Relaxed structures: Fm-3m ScSb(100) on Immm Na2PtO2(010)

5 cells of ScSb(100) on 3 of Na2PtO2(010), with [031] along [001]; the film is strained by +1.3% and +0.7% in the plane and −0.2% along its normal. The learned potential PET-MAD placed the film on the substrate, for up to three pairs of terminations. DFT then relaxed up to 6 Å on each side of the interface, with the rest of the substrate held and the rest of the film rigid, and the same atoms of each slab alone.

The interface (48 Na, 48 O, 24 Pt, 20 Sb and 20 Sc atoms), relaxed in r2SCAN+rVV10:
160
Lattice="0 9.351 0 -9.4078 0 0 0 0 40.96" pbc="T T F"
Na -7.84 1.813 6.608
Na -4.704 1.813 6.608
Na -1.568 1.813 6.608
O -6.272 3.378 6.594
O -3.136 3.378 6.594
O 0 3.378 6.594
Pt -7.842 4.676 6.63
Pt -4.706 4.676 6.63
Pt -1.57 4.676 6.63
O -6.273 5.975 6.588
O -3.137 5.975 6.588
O -0.001 5.975 6.588
Na -7.838 7.54 6.612
Na -4.702 7.54 6.612
Na -1.566 7.54 6.612
O -7.843 1.315 8.833
O -4.707 1.315 8.833
O -1.571 1.315 8.833
O -7.841 8.034 8.833
O -4.705 8.034 8.833
O -1.569 8.034 8.833
Pt -6.274 9.349 8.79
Pt -3.138 9.349 8.79
Pt -0.002 9.349 8.79
Na -6.276 3.062 8.867
Na -3.14 3.062 8.867
Na -0.004 3.062 8.867
Na -6.271 6.29 8.867
Na -3.135 6.29 8.867
Na 0.001 6.29 8.867
Na -7.84 1.646 11.122
Na -4.704 1.646 11.122
Na -1.568 1.646 11.122
O -6.272 3.351 11.122
O -3.136 3.351 11.122
O 0 3.351 11.122
Pt -7.84 4.676 11.122
Pt -4.704 4.676 11.122
Pt -1.568 4.676 11.122
O -6.272 6 11.122
O -3.136 6 11.122
O 0 6 11.122
Na -7.84 7.705 11.122
Na -4.704 7.705 11.122
Na -1.568 7.705 11.122
Pt -6.272 0 13.392
Pt -3.136 0 13.392
Pt 0 0 13.392
O -7.84 1.325 13.392
O -4.704 1.325 13.392
O -1.568 1.325 13.392
Na -6.272 3.03 13.392
Na -3.136 3.03 13.392
Na 0 3.03 13.392
Na -6.272 6.321 13.392
Na -3.136 6.321 13.392
Na 0 6.321 13.392
O -7.84 8.026 13.392
O -4.704 8.026 13.392
O -1.568 8.026 13.392
Na -7.84 1.646 15.661
Na -4.704 1.646 15.661
Na -1.568 1.646 15.661
O -6.272 3.351 15.661
O -3.136 3.351 15.661
O 0 3.351 15.661
Pt -7.84 4.676 15.661
Pt -4.704 4.676 15.661
Pt -1.568 4.676 15.661
O -6.272 6 15.661
O -3.136 6 15.661
O 0 6 15.661
Na -7.84 7.705 15.661
Na -4.704 7.705 15.661
Na -1.568 7.705 15.661
Pt -9.403 0.002 17.934
Pt -6.269 0.002 17.909
Pt -3.129 0.002 17.908
O -4.699 1.319 17.88
O -1.562 1.321 17.931
Na -6.281 3.037 17.929
Na -3.124 3.047 17.927
Na -6.274 6.308 17.928
Na -3.117 6.318 17.93
O -7.836 8.033 17.93
O -4.699 8.035 17.878
O -7.836 1.321 17.958
Na -9.396 3.04 17.968
Na -0.003 6.315 17.969
O -1.562 8.034 17.957
Na -4.686 1.658 20.093
Na -4.702 7.702 20.093
Na -1.569 1.645 20.188
O -6.27 3.363 20.201
O -3.123 3.368 20.214
Pt -4.695 4.68 20.217
O -6.266 5.993 20.218
O -3.119 5.997 20.204
Na -7.821 7.715 20.186
Na -7.827 1.614 20.282
O -9.394 3.354 20.295
Pt -7.834 4.681 20.257
Pt -1.555 4.679 20.256
O -9.403 6.006 20.298
Na -1.563 7.747 20.282
O -4.635 1.31 22.256
O -4.747 8.053 22.256
Pt -6.234 0.026 22.424
O -1.574 1.282 22.412
Na -6.153 2.965 22.437
Na -3.229 6.4 22.44
O -7.809 8.085 22.407
Pt -3.146 9.338 22.426
Na -3.054 2.969 22.512
Na -6.331 6.397 22.516
Pt -9.394 0.008 22.576
Na -0.02 2.959 22.59
Na -9.364 6.406 22.592
O -7.822 1.333 22.764
O -1.557 8.033 22.766
Sc -7.562 0.907 24.847
Sc -1.799 8.452 24.851
Sb -6.562 3.817 25.295
Sb -2.788 5.537 25.292
Sb -4.678 0.003 25.503
Sb -0.955 1.941 25.46
Sb -8.397 7.416 25.457
Sc -3.779 2.739 25.785
Sc -9.378 4.678 25.785
Sc -5.573 6.616 25.784
Sc -4.674 0.002 28.428
Sb -7.496 0.935 28.356
Sc -0.87 1.82 28.415
Sc -6.57 3.692 28.399
Sc -2.779 5.662 28.399
Sc -8.479 7.535 28.413
Sb -1.853 8.419 28.356
Sb -3.728 2.829 28.547
Sb -9.379 4.678 28.548
Sb -5.621 6.526 28.547
Sb -4.675 0.002 31.336
Sb -0.912 1.872 31.336
Sb -6.557 3.742 31.336
Sb -2.794 5.612 31.336
Sb -8.438 7.482 31.336
Sc -7.496 0.936 31.422
Sc -3.733 2.807 31.422
Sc -9.377 4.677 31.422
Sc -5.614 6.547 31.422
Sc -1.851 8.417 31.422
Sc -4.674 0.007 34.156
Sc -0.911 1.877 34.156
Sc -6.555 3.747 34.156
Sc -2.792 5.617 34.156
Sc -8.437 7.488 34.156
Sb -7.494 0.939 34.44
Sb -3.731 2.809 34.44
Sb -9.376 4.679 34.44
Sb -5.612 6.549 34.44
Sb -1.849 8.42 34.44

The strained slab of Fm-3m ScSb(100) alone (20 Sb and 20 Sc atoms), relaxed in r2SCAN+rVV10:
40
Lattice="0 9.351 0 -9.4078 0 0 0 0 22.4" pbc="T T F"
Sb -4.665 0.004 6.695
Sb -0.902 1.874 6.695
Sb -6.546 3.744 6.695
Sb -2.783 5.615 6.695
Sb -8.428 7.485 6.695
Sc -7.488 0.939 6.956
Sc -3.725 2.809 6.956
Sc -9.369 4.68 6.956
Sc -5.606 6.55 6.956
Sc -1.843 8.42 6.956
Sc -4.667 0.001 9.68
Sc -0.904 1.871 9.68
Sc -6.549 3.742 9.68
Sc -2.786 5.612 9.68
Sc -8.43 7.482 9.68
Sb -7.49 0.936 9.793
Sb -3.727 2.807 9.793
Sb -9.371 4.677 9.793
Sb -5.608 6.547 9.793
Sb -1.845 8.417 9.793
Sb -0.908 1.867 12.625
Sb -6.552 3.738 12.625
Sb -2.789 5.608 12.625
Sb -8.434 7.478 12.625
Sb -4.671 9.348 12.625
Sc -7.491 0.932 12.711
Sc -3.728 2.802 12.711
Sc -9.373 4.673 12.711
Sc -5.61 6.543 12.711
Sc -1.847 8.413 12.711
Sc -4.669 0.003 15.445
Sc -0.906 1.873 15.445
Sc -6.551 3.743 15.445
Sc -2.788 5.613 15.445
Sc -8.432 7.483 15.445
Sb -7.489 0.934 15.729
Sb -3.726 2.805 15.729
Sb -9.371 4.675 15.729
Sb -5.608 6.545 15.729
Sb -1.845 8.415 15.729
